Relaxed structures: P-3m1 Nd2O3(0001) on P63/m Sr3GaN3(0001)

4 cells of Nd2O3(0001) on 1 of Sr3GaN3(0001), with [1-210] along [11-20]; the film is strained by −1.7% and −1.7% in the plane and +2.5% along its normal. The learned potential PET-MAD placed the film on the substrate, for up to three pairs of terminations. DFT then relaxed up to 6 Å on each side of the interface, with the rest of the substrate held and the rest of the film rigid, and the same atoms of each slab alone.

The interface (9 Ga, 27 N, 32 Nd, 48 O and 27 Sr atoms), relaxed in r2SCAN+rVV10:
143
Lattice="7.5487 0 0 -3.7743 6.5373 0 0 0 60.48" pbc="T T F"
Ga 3.77 2.177 6.557
N 2.725 0.563 6.721
N 5.687 2.08 6.724
Sr 0.81 2.263 6.707
N 2.894 3.886 6.724
Sr -2.224 4.703 6.709
Sr 1.408 6.108 6.706
N 0.778 2.618 9.332
Ga -0.002 4.359 9.322
N -1.901 4.553 9.332
N 1.117 5.906 9.333
Sr 2.437 0.483 9.357
Sr 5.912 1.869 9.358
Sr 2.974 4.186 9.358
N 2.675 0.616 12.049
N 5.677 2.008 12.049
Ga 3.774 2.179 12.049
Sr 0.797 2.339 12.049
N 2.971 3.913 12.049
Sr -2.147 4.678 12.049
Sr 1.35 6.058 12.049
Sr 2.424 0.479 14.749
Sr 5.922 1.86 14.749
N 0.804 2.625 14.749
Sr 2.977 4.199 14.749
Ga 0 4.358 14.749
N -1.903 4.529 14.749
N 1.099 5.921 14.749
N 2.675 0.616 17.45
N 5.677 2.008 17.45
Ga 3.774 2.179 17.45
Sr 0.797 2.339 17.45
N 2.971 3.913 17.45
Sr -2.147 4.678 17.45
Sr 1.35 6.058 17.45
Sr 2.424 0.479 20.15
Sr 5.922 1.86 20.15
N 0.804 2.625 20.15
Sr 2.977 4.199 20.15
Ga 0 4.358 20.15
N -1.903 4.529 20.15
N 1.099 5.921 20.15
N 2.675 0.616 22.851
N 5.677 2.008 22.851
Ga 3.774 2.179 22.851
Sr 0.797 2.339 22.851
N 2.971 3.913 22.851
Sr -2.147 4.678 22.851
Sr 1.35 6.058 22.851
N 0.797 2.632 25.524
Ga 0 4.359 25.504
N -1.895 4.532 25.525
N 1.098 5.913 25.525
Sr 2.437 0.492 25.571
Sr 5.904 1.866 25.571
Sr 2.981 4.181 25.572
Sr 0.758 2.353 28.169
Sr -2.116 4.709 28.169
Sr 1.36 6.02 28.169
N 2.595 0.652 28.369
N 5.689 1.924 28.375
N 3.04 3.968 28.371
Ga 3.774 2.182 28.592
O 0.339 2.31 30.554
O -1.948 5.096 30.554
O 1.61 5.682 30.555
O 3.773 2.183 30.742
Nd 2.011 0.801 31.076
Nd 5.852 1.349 31.07
Nd 3.459 4.4 31.074
Nd 0 4.363 31.587
O 0.002 0.005 32.644
O -1.74 3.146 32.831
O 1.924 3.464 32.832
O -0.186 6.478 32.832
Nd 3.774 2.184 34.237
Nd -0.002 2.164 34.324
Nd -1.904 5.464 34.325
Nd 1.904 5.461 34.325
O 1.899 1.099 34.989
O 5.651 1.102 34.989
O 0 4.363 34.968
O 3.772 4.35 34.989
O 0 2.184 36.725
O 3.774 2.184 36.725
O -1.887 5.453 36.725
O 1.887 5.453 36.725
Nd 1.887 1.095 37.403
Nd 5.661 1.095 37.403
Nd 0 4.363 37.403
Nd 3.774 4.363 37.403
O 0 0.005 38.926
O 3.774 0.005 38.926
O -1.887 3.274 38.926
O 1.887 3.274 38.926
Nd 0 2.184 40.448
Nd 3.774 2.184 40.448
Nd -1.887 5.453 40.448
Nd 1.887 5.453 40.448
O 1.887 1.095 41.125
O 5.662 1.095 41.125
O 0 4.363 41.125
O 3.775 4.363 41.125
O 0 2.184 42.856
O 3.774 2.184 42.856
O -1.887 5.453 42.856
O 1.887 5.453 42.856
Nd 1.887 1.095 43.534
Nd 5.661 1.095 43.534
Nd 0 4.363 43.534
Nd 3.774 4.363 43.534
O 0 0.005 45.056
O 3.774 0.005 45.056
O -1.887 3.274 45.056
O 1.887 3.274 45.056
Nd 0 2.184 46.579
Nd 3.774 2.184 46.579
Nd -1.887 5.453 46.579
Nd 1.887 5.453 46.579
O 1.887 1.095 47.256
O 5.662 1.095 47.256
O 0 4.363 47.256
O 3.775 4.363 47.256
O 0 2.186 49.057
O 3.774 2.186 49.057
O -1.887 5.455 49.057
O 1.887 5.455 49.057
Nd 1.887 1.093 49.787
Nd 5.661 1.093 49.787
Nd 0 4.362 49.787
Nd 3.774 4.362 49.787
O -0.003 0.012 51.351
O 3.771 0.012 51.351
O -1.89 3.281 51.351
O 1.884 3.281 51.351
Nd 0 2.183 52.944
Nd 3.775 2.183 52.944
Nd -1.887 5.452 52.944
Nd 1.887 5.452 52.944
O 1.887 1.094 53.668
O 5.662 1.094 53.668
O 0 4.363 53.668
O 3.774 4.363 53.668

The strained slab of P-3m1 Nd2O3(0001) alone (32 Nd and 48 O atoms), relaxed in r2SCAN+rVV10:
80
Lattice="7.5487 0 0 -3.7743 6.5373 0 0 0 38.4" pbc="T T F"
O -0.001 2.183 7.767
O 3.774 2.183 7.767
O -1.888 5.452 7.767
O 1.886 5.452 7.767
Nd 1.886 1.094 8.453
Nd 5.661 1.094 8.453
Nd -0.001 4.363 8.453
Nd 3.773 4.363 8.453
O 0 0.005 9.99
O 3.774 0.005 9.99
O -1.888 3.274 9.99
O 1.887 3.274 9.99
Nd -0.001 2.184 11.505
Nd 3.773 2.184 11.505
Nd -1.888 5.452 11.505
Nd 1.886 5.452 11.505
O 1.886 1.094 12.187
O 5.661 1.094 12.187
O -0.001 4.363 12.187
O 3.773 4.363 12.187
O -0.001 2.184 13.935
O 3.773 2.184 13.935
O -1.888 5.452 13.935
O 1.886 5.452 13.935
Nd 1.886 1.094 14.612
Nd 5.66 1.094 14.612
Nd -0.001 4.363 14.612
Nd 3.773 4.363 14.612
O -0.001 0.005 16.135
O 3.773 0.005 16.135
O -1.888 3.274 16.135
O 1.886 3.274 16.135
Nd -0.001 2.184 17.657
Nd 3.774 2.184 17.657
Nd -1.888 5.453 17.657
Nd 1.886 5.453 17.657
O 1.887 1.094 18.335
O 5.661 1.094 18.335
O -0.001 4.363 18.335
O 3.774 4.363 18.335
O -0.001 2.184 20.065
O 3.773 2.184 20.065
O -1.888 5.452 20.065
O 1.886 5.452 20.065
Nd 1.886 1.094 20.743
Nd 5.66 1.094 20.743
Nd -0.001 4.363 20.743
Nd 3.773 4.363 20.743
O -0.001 0.005 22.266
O 3.773 0.005 22.266
O -1.888 3.274 22.266
O 1.886 3.274 22.266
Nd -0.001 2.184 23.788
Nd 3.774 2.184 23.788
Nd -1.888 5.453 23.788
Nd 1.886 5.453 23.788
O 1.887 1.094 24.465
O 5.661 1.094 24.465
O -0.001 4.363 24.465
O 3.774 4.363 24.465
O -0.001 2.186 26.267
O 3.773 2.186 26.267
O -1.888 5.455 26.267
O 1.886 5.455 26.267
Nd 1.886 1.093 26.996
Nd 5.66 1.093 26.996
Nd -0.001 4.362 26.996
Nd 3.773 4.362 26.996
O -0.004 0.012 28.56
O 3.77 0.012 28.56
O -1.891 3.281 28.56
O 1.883 3.281 28.56
Nd -0.001 2.183 30.153
Nd 3.774 2.183 30.153
Nd -1.888 5.452 30.153
Nd 1.886 5.452 30.153
O 1.886 1.094 30.877
O 5.661 1.094 30.877
O -0.001 4.363 30.877
O 3.774 4.363 30.877
